Relaxed structures: amorphous SiO2/HfO2 with an oxide layer of 75% Tb and 25% Te

Each slab has the added oxide between SiO2 below and HfO2 above. Learned potentials melted, quenched and relaxed it. DFT then relaxed only its middle, for up to 12 steps.

A slab (Hf24O109Si24Tb6Te2), relaxed in r2SCAN:
165
Lattice="10.5 0 0 0 10.5 0 0 0 29" pbc="T T F"
O 7.79 6.24 5.088
O 4.939 6.402 5.14
O 10.41 6.859 5.078
O 6.233 4.165 5.313
O 9.533 4.225 5.419
O 0.733 9.463 5.45
O 2.525 7.428 5.463
O 2.498 0.951 5.628
Si 6.339 5.727 5.643
O 10.414 1.648 5.735
O 7.831 2.153 5.71
Si 9.263 5.832 5.671
Si 0.988 7.881 5.799
O 5.089 1.95 5.872
Si 1.001 0.464 6.076
Si 9.294 2.764 6.144
Si 6.422 2.822 6.181
Si 3.802 6.824 6.255
Si 3.625 1.691 6.54
O 2.949 3.075 7.027
O 6.349 5.993 7.25
O 4.55 7.909 7.22
O 3.467 5.588 7.288
O 9.305 6.053 7.295
O 0.857 7.606 7.401
O 1.061 4.887 7.638
O 0.977 0.293 7.682
O 7.126 8.416 7.725
O 3.947 0.714 7.773
O 9.174 3.035 7.768
O 6.599 3.22 7.768
Si 2.572 4.368 7.901
Si 0.24 6.236 8.031
Si 5.906 7.375 7.955
O 9.079 9.995 8.414
O 6.504 0.295 8.518
Si 7.905 3.385 8.745
Si 7.565 9.588 8.744
Si 0.064 10.326 8.948
Si 4.966 0.45 9.026
O 2.979 4.113 9.441
O 5.472 7.241 9.521
O 0.304 6.375 9.612
O 8.065 4.712 9.736
O 4.373 9.623 9.75
O 0.537 9.02 9.802
O 7.717 2.235 9.888
O 0.016 1.052 9.973
O 5.127 1.599 10.179
O 7.354 9.214 10.268
Si 0.013 7.674 10.536
Si 4.688 8.263 10.556
Si 6.452 2.224 10.929
O 8.992 7.613 10.936
O 1.052 3.209 10.979
Si 2.518 3.853 10.953
O 3.325 7.627 11.138
O 6.149 3.823 11.233
Si 0.584 1.678 11.336
Si 7.453 4.824 11.29
Si 7.402 8.02 11.385
O 7.023 6.38 11.619
O 1.958 0.871 11.742
O 2.516 5.24 11.793
O 5.691 8.47 11.809
O 3.528 2.989 11.926
O 0.865 7.416 11.894
Si 2.345 6.847 12.148
O 6.954 1.505 12.278
O 10.041 1.659 12.53
Si 3.082 1.544 12.707
O 8.221 4.446 12.691
O 7.784 8.622 12.866
O 4.267 0.6 13.139
Te 9.707 9.403 13.457
Tb 6.288 10.301 13.528
O 2.613 6.717 13.717
O 2.326 2.29 13.949
Tb 8.647 2.47 13.898
Tb 3.51 4.693 13.986
O 5.189 6.112 14.015
Tb 7.445 6.492 14.069
O 8.609 0.151 14.332
O 0.815 9.365 14.588
O 9.26 7.865 14.654
O 6.211 8.255 15.01
O 6.366 1.506 15.093
Te 4.448 7.568 15.184
O 10.408 3.132 15.305
Hf 1.49 2.17 15.771
O 3.65 3.351 15.889
O 7.314 5.271 15.873
Hf 0.21 8.137 16.041
O 3.816 5.913 16.094
O 3.353 0.531 16.169
O 0.621 6.306 16.202
Hf 4.923 1.809 16.281
O 0.492 0.671 16.563
O 4.677 8.345 17.247
O 1.797 3.294 17.612
O 5.607 3.264 17.642
O 9.502 8.852 17.605
Hf 3.728 4.654 17.665
Tb 0.221 4.924 17.744
Hf 7.069 4.886 17.71
O 1.711 8.714 17.679
Hf 3.527 9.891 17.805
O 8.792 3.809 17.877
O 4.939 0.809 18.198
Hf 0.341 10.317 18.272
O 5.246 5.623 18.466
O 2.424 5.833 18.639
O 7.669 6.599 18.558
O 2.211 0.589 18.888
O 10.468 6.57 19.227
Tb 5.57 7.642 19.208
O 7.38 1.306 19.26
Hf 8.908 7.908 19.347
O 10.357 1.351 19.376
Hf 1.763 7.519 19.428
Hf 5.671 2.241 19.453
Hf 1.768 2.443 19.476
Hf 8.808 2.615 19.477
O 3.659 3.322 19.696
O 3.562 8.727 19.756
O 0.218 3.76 19.913
O 7.064 3.786 19.916
O 7.243 8.891 19.941
O 0.216 9.01 19.955
O 1.907 2.481 21.549
O 5.405 2.48 21.549
O 8.905 2.48 21.55
O 1.903 7.73 21.551
O 5.406 7.731 21.553
O 8.905 7.731 21.553
O 1.909 5.006 21.742
O 5.405 5.005 21.746
O 8.906 5.004 21.749
O 1.907 10.256 21.745
O 5.408 10.255 21.745
O 8.905 10.254 21.75
Hf 0.157 3.892 22.034
Hf 3.656 3.891 22.034
Hf 7.155 3.892 22.034
Hf 0.156 9.141 22.037
Hf 3.656 9.143 22.034
Hf 7.156 9.141 22.039
Hf 1.907 1.228 23.132
Hf 5.407 1.226 23.133
Hf 8.906 1.227 23.134
Hf 1.908 6.476 23.133
Hf 5.406 6.476 23.135
Hf 8.907 6.476 23.135
O 0.157 2.518 23.503
O 3.656 2.519 23.506
O 7.152 2.518 23.505
O 0.156 7.766 23.507
O 3.652 7.77 23.504
O 7.156 7.769 23.51
O 0.157 0.079 23.56
O 3.657 0.079 23.559
O 7.155 0.079 23.564
O 0.159 5.326 23.558
O 3.657 5.329 23.561
O 7.155 5.33 23.559

A slab (Hf24O109Si24Tb6Te2), relaxed in r2SCAN:
165
Lattice="10.5 0 0 0 10.5 0 0 0 29" pbc="T T F"
O 7.074 5.351 5.028
O 8.519 3.264 5.099
O 4.987 6.878 5.188
O 9.658 9.838 5.219
O 0.181 1.954 5.367
O 0.359 4.674 5.379
O 10.15 7.222 5.39
O 5.812 2.971 5.466
O 3.707 4.437 5.502
O 2.232 6.563 5.457
O 7.643 7.976 5.468
Si 7.146 3.866 5.696
Si 6.57 6.749 5.678
Si 9.993 3.36 5.79
Si 3.713 6.039 5.85
Si 9.18 8.419 5.895
Si 0.029 0.477 6.019
Si 0.732 6.16 5.959
O 3.584 1.677 6.111
Si 4.358 3.107 6.2
O 1.559 10.446 6.227
Si 2.772 0.63 7.069
O 7.267 3.893 7.321
O 6.54 6.491 7.266
O 9.819 3.483 7.402
O 9.779 0.637 7.463
O 3.912 6.239 7.454
O 9.44 8.628 7.514
O 0.684 6.24 7.589
O 3.672 9.899 7.671
O 4.418 3.445 7.77
O 2.139 1.494 8.297
Si 8.556 4.02 8.276
Si 5.299 6.483 8.278
Si 9.726 9.904 8.54
O 8.817 5.601 8.599
O 5.243 8.027 8.761
Si 10.341 6.063 8.975
Si 4.521 9.44 8.975
O 5.667 0.069 9.304
Si 4.709 3.843 9.314
O 0.701 10.005 9.261
O 5.48 5.306 9.36
Si 1.232 1.013 9.609
O 8.357 3.341 9.699
O 8.635 9.588 9.689
O 10.15 7.445 9.824
O 5.692 2.677 9.882
O 10.327 1.766 9.959
O 0.57 5.046 9.974
O 3.513 9.285 10.245
O 3.442 3.973 10.264
Si 6.094 1.213 10.355
Si 9.012 8.268 10.588
Si 8.98 2.273 10.715
O 7.662 1.221 10.853
O 7.723 7.346 10.921
O 2.064 1.146 11.018
O 5.156 7.645 11.33
Tb 2.072 5.031 11.412
Si 3.697 8.308 11.543
O 2.631 7.155 11.735
O 5.369 0.881 11.769
Si 6.508 7.112 11.937
O 9.613 8.831 11.967
O 9.216 2.615 12.25
O 6.346 5.607 12.47
Si 1.867 1.506 12.589
O 3.937 9.375 12.832
O 1.725 3.107 12.889
Si 4.621 0.337 13.074
O 6.748 8.114 13.254
O 0.934 0.439 13.384
O 3.359 1.346 13.432
Tb 7.653 1.688 13.461
Hf 10.239 9.199 13.717
O 6.433 3.405 13.946
Si 5.883 4.89 13.87
O 4.284 4.934 14.149
O 5.755 0.569 14.209
O 1.355 8.008 14.252
O 8.947 10.489 14.431
O 9.108 7.569 14.611
Tb 2.991 3.304 14.795
O 6.73 5.862 15.014
Te 7.311 7.673 14.992
Te 2.45 9.05 15.344
O 7.803 1.827 15.852
Tb 9.967 1.188 16.051
O 0.811 9.787 16.095
O 1.22 2.921 16.21
Hf 5.861 1.149 16.268
O 4.639 10.108 16.287
O 4.384 2.617 16.369
O 2.54 7.969 16.925
O 9.774 2.367 17.949
O 6.226 2.34 18.031
O 2.781 4.624 18.028
O 6.113 4.971 18.011
O 9.893 5.005 17.957
O 6.471 7.693 18.023
O 9.669 10.3 18.007
O 6.581 10.356 17.977
Hf 0.891 3.66 18.051
Tb 7.997 3.662 18.133
O 9.69 7.76 18.069
Tb 4.554 8.95 18.086
Hf 4.622 3.645 18.192
Hf 0.919 8.972 18.184
O 2.588 10.211 18.158
Hf 8.042 8.838 18.552
O 1.211 2.145 19.448
O 1.283 7.338 19.378
O 4.292 2.124 19.497
Hf 9.799 6.254 19.549
O 4.345 7.198 19.481
Hf 6.301 1.033 19.625
Hf 9.765 1.085 19.604
Hf 2.779 5.976 19.643
Hf 6.256 6.281 19.552
Hf 2.755 0.867 19.7
O 8.03 2.131 19.828
O 8.043 4.935 19.975
O 8.041 7.416 19.974
O 0.874 10.072 20.048
O 4.6 10.138 20.05
O 0.968 4.85 20.053
O 4.533 4.752 20.076
O 8.026 10.134 20.111
O 2.761 0.748 21.725
O 6.266 0.745 21.724
O 9.764 0.748 21.728
O 2.761 5.999 21.727
O 6.266 5.995 21.722
O 9.767 5.996 21.722
O 2.764 3.469 21.921
O 6.264 3.468 21.915
O 9.765 3.468 21.924
O 2.763 8.721 21.924
O 6.265 8.717 21.918
O 9.763 8.719 21.919
Hf 1.015 4.585 22.21
Hf 4.514 4.583 22.206
Hf 8.015 4.582 22.204
Hf 1.012 9.835 22.21
Hf 4.515 9.833 22.207
Hf 8.014 9.835 22.209
Hf 2.764 1.997 23.31
Hf 6.264 1.997 23.308
Hf 9.764 1.997 23.314
Hf 2.763 7.247 23.312
Hf 6.265 7.245 23.308
Hf 9.763 7.246 23.308
O 1.014 0.702 23.685
O 4.513 0.7 23.679
O 8.014 0.702 23.684
O 1.014 3.145 23.738
O 4.515 3.142 23.733
O 8.01 3.145 23.735
O 4.516 5.95 23.68
O 1.012 5.952 23.685
O 8.015 5.951 23.678
O 1.011 8.395 23.736
O 4.515 8.392 23.734
O 8.013 8.393 23.735

A slab (Hf24O109Si24Tb6Te2), relaxed in r2SCAN:
165
Lattice="10.5 0 0 0 10.5 0 0 0 29" pbc="T T F"
O 1.726 0.815 5.043
O 8.563 4.352 5.096
O 4.494 1.259 5.242
O 8.873 7.211 5.176
O 9.904 9.843 5.164
O 7.326 1.817 5.367
O 9.898 2.016 5.401
O 2.766 3.223 5.424
O 5.592 3.574 5.648
Si 0.227 0.651 5.705
Si 2.967 1.622 5.735
O 6.58 5.995 5.705
Si 8.563 2.838 5.782
Si 8.208 5.837 5.752
Si 5.797 2.002 5.91
O 1.761 5.754 5.929
Si 9.53 8.482 5.992
Si 2.728 4.519 6.378
Si 5.654 4.928 6.513
O 0.451 7.987 6.546
O 4.114 5.325 6.639
Si 1.43 6.865 7.08
O 8.553 8.902 7.205
O 0.432 0.506 7.321
O 2.876 1.287 7.329
O 8.64 5.703 7.323
O 8.455 3.114 7.396
O 5.712 1.647 7.481
O 2.737 7.598 7.71
O 2.188 3.916 7.793
O 4.352 9.634 7.897
O 6.353 4.644 7.96
Si 7.969 4.474 8.17
Si 1.719 0.686 8.304
O 0.811 6.047 8.332
Si 5.336 0.322 8.45
O 6.681 10.021 8.623
Si 3.227 8.756 8.675
Si 8.082 9.222 8.702
O 1.979 9.732 8.929
Si 1.758 4.916 9.02
O 7.712 7.764 9.326
O 1.629 1.603 9.62
O 8.604 4.513 9.615
O 3.115 5.472 9.704
O 9.016 10.115 9.709
O 4.781 0.596 9.962
O 9.552 2.213 9.995
O 0.753 4.298 10.12
O 3.578 8.088 10.107
Si 9.778 3.738 10.417
O 5.537 6.532 10.468
Si 3.908 6.574 10.654
Si 6.966 7.285 10.678
Si 9.234 0.826 10.774
Si 1.581 1.325 11.24
O 7.931 6.213 11.383
Si 4.477 0.415 11.57
O 0.143 0.546 11.577
O 6.97 8.576 11.629
O 2.853 0.398 11.71
O 7.937 1.199 11.715
O 6.876 3.703 11.733
O 1.689 2.712 11.986
O 9.416 4.079 11.988
O 3.374 6.251 12.127
O 5.271 1.704 12.165
Si 7.943 4.847 12.178
Si 6.791 2.193 12.391
O 4.946 9.684 12.539
Tb 2.315 4.45 13.009
Si 6.342 8.949 13.091
O 7.909 5.196 13.741
O 1.243 6.468 13.86
O 6.087 7.589 13.947
Te 1.933 8.269 13.87
O 7.334 9.881 13.932
O 7.026 2.428 13.971
O 0.301 9.039 14.141
O 3.561 3.227 14.359
O 0.686 3.497 14.544
Tb 9.032 3.2 14.729
Hf 7.005 6.315 15.215
Tb 8.989 9.742 15.293
Tb 5.461 3.156 15.558
O 5.484 5.21 15.599
Hf 2.153 2.718 15.664
O 2.155 7.809 15.774
O 8.913 1.373 15.912
O 2.412 0.84 15.974
O 2.249 4.996 16
Te 0.908 6.274 15.966
O 8.196 4.65 16.115
O 8.204 7.779 16.12
O 3.848 2.82 17.125
O 9.456 9.653 17.692
O 1.453 2.689 17.776
O 6.618 2.934 17.75
O 4.171 9.777 17.832
O 6.753 6.413 17.885
O 1.426 6.625 17.862
Hf 2.868 0.907 17.961
Tb 8.234 1.156 18.028
O 4.045 6.495 18.016
O 1.641 9.749 18.021
O 6.901 9.765 17.985
Hf 7.929 4.642 18.078
Tb 2.908 4.619 18.169
Hf 8.144 8.088 18.207
Hf 3.02 8.188 18.32
O 9.301 6.11 18.368
O 9.289 3.278 18.541
O 4.398 1.237 19.364
Hf 0.236 9.828 19.427
Hf 5.558 9.913 19.437
Hf 0.402 2.675 19.502
Hf 5.603 2.823 19.527
Hf 5.479 6.405 19.481
O 9.716 1.014 19.634
O 4.467 4.5 19.649
Hf 0.289 6.517 19.586
O 4.382 8.201 19.819
O 9.603 8.167 19.757
O 1.743 1.076 19.884
O 1.325 4.622 19.865
O 6.98 4.61 19.949
O 6.896 8.05 19.938
O 6.867 1.141 19.969
O 1.688 8.041 19.96
O 0.501 2.845 21.612
O 5.751 2.845 21.618
O 0.499 6.346 21.613
O 5.749 6.347 21.618
O 0.499 9.845 21.613
O 5.748 9.846 21.619
O 3.03 2.846 21.811
O 8.278 2.846 21.815
O 3.028 6.345 21.812
O 8.276 6.349 21.816
O 3.027 9.846 21.812
O 8.276 9.847 21.816
Hf 1.916 1.096 22.096
Hf 7.165 1.097 22.104
Hf 1.917 4.594 22.096
Hf 7.167 4.597 22.102
Hf 1.915 8.095 22.096
Hf 7.163 8.097 22.105
Hf 4.502 2.844 23.202
Hf 9.754 2.846 23.2
Hf 4.499 6.344 23.202
Hf 9.752 6.346 23.199
Hf 4.499 9.845 23.203
Hf 9.752 9.845 23.2
O 0.547 1.097 23.567
O 3.354 1.097 23.625
O 5.796 1.095 23.575
O 8.607 1.097 23.628
O 0.548 4.594 23.567
O 3.355 4.596 23.626
O 5.796 4.595 23.572
O 8.608 4.598 23.627
O 0.547 8.096 23.57
O 3.354 8.096 23.624
O 5.795 8.096 23.577
O 8.607 8.098 23.628

A slab (Hf24O109Si24Tb6Te2), relaxed in r2SCAN:
165
Lattice="10.5 0 0 0 10.5 0 0 0 29" pbc="T T F"
O 9.453 1.031 5.094
O 2.692 1.472 5.106
O 0.976 9.902 5.086
O 3.265 4.152 5.328
O 9.105 8.671 5.292
O 3.424 9.337 5.279
O 4.354 6.725 5.352
O 8.498 3.562 5.475
Si 9.963 10.041 5.605
O 0.69 3.065 5.724
Si 2.359 10.477 5.701
O 5.934 4.643 5.763
O 8.193 6.123 5.819
Si 9.647 2.476 5.888
Si 2.338 2.895 5.856
Si 4.397 5.188 5.967
Si 4.208 8.184 6.099
Si 7.524 4.675 6.204
Si 8.807 7.499 6.425
O 5.645 8.907 6.377
O 9.979 10.101 7.227
O 2.252 0.192 7.333
O 10.143 7.243 7.289
O 2.799 2.696 7.413
O 9.347 2.107 7.452
O 3.961 5.355 7.535
O 3.351 7.867 7.452
O 7.769 8.031 7.532
O 7.481 0.161 7.579
Si 6.704 9.219 7.562
O 7.533 4.379 7.79
Si 9.003 0.622 8.009
Si 2.952 1.328 8.277
Si 3.072 6.487 8.287
O 1.5 6.109 8.421
O 4.458 0.77 8.541
Si 0.161 6.908 8.772
O 5.854 9.103 8.954
Si 7.023 4.717 9.313
O 9.703 5.723 9.361
O 9.077 0.573 9.612
O 5.488 4.18 9.612
O 2.177 1.663 9.66
O 6.993 6.254 9.723
Si 5.222 10.402 9.701
O 3.701 6.406 9.778
O 0.474 7.984 9.911
O 0.387 3.564 10.324
O 8.132 3.9 10.26
O 6.462 0.632 10.441
Si 9.613 4.543 10.438
Si 4.318 5.01 10.388
Si 1.844 2.917 10.628
O 3.046 4.004 10.645
O 4.11 9.948 10.818
Si 8.054 0.25 10.879
O 8.166 9.176 11.228
Tb 7.152 7.313 11.563
O 4.964 5.642 11.734
Tb 1.264 8.54 11.809
O 9.637 5.285 11.921
O 8.324 1.28 12.082
O 1.724 2.277 12.117
O 5.637 8.473 12.419
Si 4.461 9.514 12.368
O 0.466 10.309 12.636
O 3.104 8.911 13.055
O 4.869 0.426 13.185
O 0.844 6.931 13.241
Te 0.494 1.485 13.346
O 5.308 3.576 13.287
Si 5.021 5.13 13.304
Si 10.367 5.653 13.335
Tb 6.744 1.956 13.479
O 6.496 5.949 13.688
O 0.472 4.292 14.03
O 3.787 5.704 14.146
O 9.082 6.173 14.304
O 1.98 1.265 14.557
O 7.789 3.863 14.79
Si 7.604 5.5 14.794
Hf 3.932 0.684 14.902
O 8.296 1.328 14.945
Tb 2.933 7.465 15.128
O 4.253 9.378 15.536
O 5.264 1.871 15.559
Te 1.693 4.064 15.667
O 1.358 5.873 16.009
O 0.68 8.614 15.999
Hf 8.578 2.627 16.23
O 0.144 2.906 16.312
O 7.437 6.148 16.279
Tb 9.816 6.941 16.393
O 4.678 6.92 16.525
Hf 4.837 8.878 17.455
O 7.696 1.34 17.553
O 7.34 4.032 17.623
O 2.854 8.421 17.556
O 2.004 3.765 17.696
O 4.623 4.222 17.699
Hf 5.855 5.827 17.675
O 4.684 0.346 17.825
O 2.035 0.632 17.815
Tb 5.679 2.305 17.785
Hf 0.807 9.337 17.827
O 9.955 5.12 17.929
O 6.432 7.816 18.148
O 9.265 8.351 18.055
Hf 0.756 2.155 18.293
O 10.083 0.402 18.405
O 0.914 7.306 18.466
Si 0.246 5.962 19.079
O 9.592 2.69 19.305
Hf 3.292 4.114 19.288
O 4.155 6.064 19.261
Hf 3.35 0.455 19.414
Hf 8.354 0.904 19.377
Hf 8.334 4.276 19.391
Hf 2.867 7.588 19.444
Hf 7.979 7.758 19.404
O 4.244 2.326 19.509
O 4.284 9.065 19.532
O 6.951 5.841 19.688
O 1.791 2.442 19.921
O 7.096 2.505 19.892
O 1.635 5.563 19.883
O 1.72 9.454 19.872
O 7.404 9.616 19.883
O 9.481 6.114 20.065
O 2.948 0.695 21.549
O 2.948 4.189 21.547
O 2.946 7.694 21.545
O 8.199 0.694 21.551
O 8.197 4.191 21.552
O 8.195 7.692 21.55
O 0.42 0.697 21.746
O 5.67 0.69 21.739
O 0.418 4.193 21.743
O 5.669 4.187 21.744
O 0.418 7.694 21.745
O 5.668 7.688 21.742
Hf 1.538 2.445 22.034
Hf 6.788 2.439 22.032
Hf 1.532 5.943 22.029
Hf 6.783 5.939 22.033
Hf 1.534 9.445 22.032
Hf 6.785 9.44 22.032
Hf 4.202 0.688 23.133
Hf 9.451 0.694 23.137
Hf 4.199 4.186 23.133
Hf 9.45 4.191 23.136
Hf 4.197 7.688 23.13
Hf 9.447 7.692 23.135
O 2.907 2.443 23.509
O 8.156 2.442 23.509
O 2.903 5.944 23.5
O 8.152 5.945 23.508
O 2.904 9.44 23.505
O 8.153 9.442 23.507
O 0.099 2.445 23.562
O 5.349 2.435 23.558
O 0.095 5.941 23.558
O 5.344 5.937 23.557
O 0.095 9.444 23.557
O 5.346 9.439 23.554

A slab (Hf24O109Si24Tb6Te2), relaxed in r2SCAN:
165
Lattice="10.5 0 0 0 10.5 0 0 0 29" pbc="T T F"
O 9.097 1.572 5.117
O 8.231 4.339 5.206
O 7.171 6.848 5.207
O 8.261 9.441 5.263
O 0.413 10.182 5.506
Si 9.341 0.075 5.768
Si 8.939 3.014 5.909
O 5.529 4.785 5.878
Si 7.1 5.345 5.888
Si 7.196 8.347 5.895
O 5.653 8.899 5.913
O 3.192 10.084 5.858
O 5.599 0.946 6.092
O 2.897 3.779 6.33
O 10.487 3.394 6.42
Si 4.717 10.113 6.478
Si 1.708 10.411 6.49
O 1.726 1.472 6.929
O 7.702 2.66 6.933
Si 4.393 4.19 6.936
Si 1.526 3.075 6.994
Si 6.295 1.896 7.23
O 9.164 0.213 7.386
O 7.541 5.536 7.447
O 7.702 8.119 7.425
O 5.116 2.912 7.632
O 1.435 9.415 7.747
O 4.487 10.1 8.087
O 4.138 5.215 8.169
O 6.744 0.899 8.421
Si 7.386 6.855 8.391
O 1.603 3.578 8.527
O 3.167 7.548 8.479
Si 8.28 0.438 8.707
O 5.848 6.997 8.89
Si 2.135 8.687 8.993
Si 4.308 6.538 9.059
O 9.046 1.575 9.531
O 8.311 6.508 9.638
O 8.129 9.59 9.609
O 0.797 8.134 9.725
Si 4.428 10.318 9.704
O 2.98 9.623 10.034
O 4.43 1.337 10.204
Si 1.468 3.608 10.163
O 10.386 3.554 10.542
O 5.631 9.602 10.556
O 4.067 6.436 10.657
O 2.168 2.329 10.865
Si 9.374 2.361 10.886
O 1.958 4.992 10.852
Si 7.185 9.384 10.917
Si 8.263 6.629 11.245
Si 0.485 7.944 11.279
Si 3.691 2.074 11.471
O 8.025 2.938 11.551
O 9.837 6.836 11.573
O 7.338 7.914 11.56
Si 2.853 6.077 11.676
O 4.279 3.487 11.876
O 1.864 7.396 11.92
O 10.052 1.337 11.951
O 10.398 9.271 12.008
O 7.853 10.376 12.023
O 7.678 5.421 12.113
Si 9.412 10.46 12.519
O 3.768 1.07 12.799
Si 7.784 3.944 12.795
O 3.342 5.827 13.192
O 6.504 3.508 13.689
Tb 4.229 3.89 14.025
O 8.934 3.878 13.952
O 9.455 0.065 14.117
O 2.146 2.869 14.204
Te -0.001 6.799 14.251
Te 1.712 1.005 14.366
O 8.764 7.361 14.409
Tb 4.996 0.176 14.526
O 1.146 8.168 14.78
O 7.019 9.951 14.79
Tb 0.269 3.746 15.205
Tb 3.123 7.169 15.272
Si 8.401 0.028 15.384
O 3.01 0.33 15.473
O 5.319 2.093 15.684
Hf 7.247 3.605 15.698
O 6.464 5.392 15.719
O 4.79 8.615 15.676
O 0.545 1.625 15.789
O 3.564 5.116 15.777
Tb 7.094 7.666 15.825
O 0.327 5.834 15.868
O 8.387 1.485 16.134
O 8.861 9.334 16.382
O 8.948 4.101 16.624
O 8.531 7.027 17.546
O 3.258 7.292 17.502
O 6.318 3.459 17.617
O 0.757 3.675 17.601
O 6.089 10.375 17.638
Hf 5.007 1.743 17.692
Hf 10.075 1.658 17.709
Tb 4.648 5.234 17.654
O 0.737 10.334 17.725
O 5.908 7.234 17.761
Hf 9.912 5.412 17.926
O 0.536 7.159 17.969
Hf 4.564 8.844 17.991
Hf 9.782 8.805 18.12
O 3.63 0.288 18.189
O 3.627 3.061 18.243
O 8.958 0.257 18.617
O 8.965 2.74 18.971
Hf 1.963 3.678 19.233
O 3.121 5.36 19.301
Hf 7.223 6.955 19.271
Hf 2.05 7.057 19.267
Hf 1.955 10.399 19.288
Hf 7.181 10.373 19.35
Hf 7.32 3.622 19.385
O 8.459 5.32 19.363
O 3.184 8.728 19.536
O 6.107 1.743 19.637
O 1.032 1.775 19.583
O 8.349 8.622 19.559
O 0.619 5.261 19.723
O 5.948 5.282 19.755
O 0.64 8.839 19.824
O 5.828 8.804 19.756
O 1.829 0.031 21.417
O 7.081 0.038 21.424
O 1.832 3.535 21.419
O 7.082 3.529 21.424
O 1.831 7.033 21.422
O 7.081 7.033 21.423
O 4.553 0.034 21.613
O 9.802 0.033 21.613
O 4.554 3.532 21.617
O 9.804 3.534 21.615
O 4.555 7.032 21.618
O 9.802 7.033 21.616
Hf 0.418 1.783 21.899
Hf 5.671 1.783 21.909
Hf 0.419 5.284 21.905
Hf 5.668 5.282 21.907
Hf 0.419 8.783 21.903
Hf 5.668 8.784 21.904
Hf 3.082 0.031 23.003
Hf 8.334 0.033 23.007
Hf 3.082 3.531 23.005
Hf 8.334 3.532 23.008
Hf 3.083 7.031 23.006
Hf 8.333 7.032 23.007
O 1.788 1.784 23.372
O 4.229 1.78 23.431
O 7.039 1.786 23.387
O 9.482 1.782 23.428
O 1.788 5.283 23.38
O 4.229 5.281 23.431
O 7.039 5.284 23.38
O 9.48 5.283 23.431
O 1.788 8.787 23.378
O 4.229 8.782 23.428
O 7.038 8.787 23.378
O 9.48 8.783 23.431
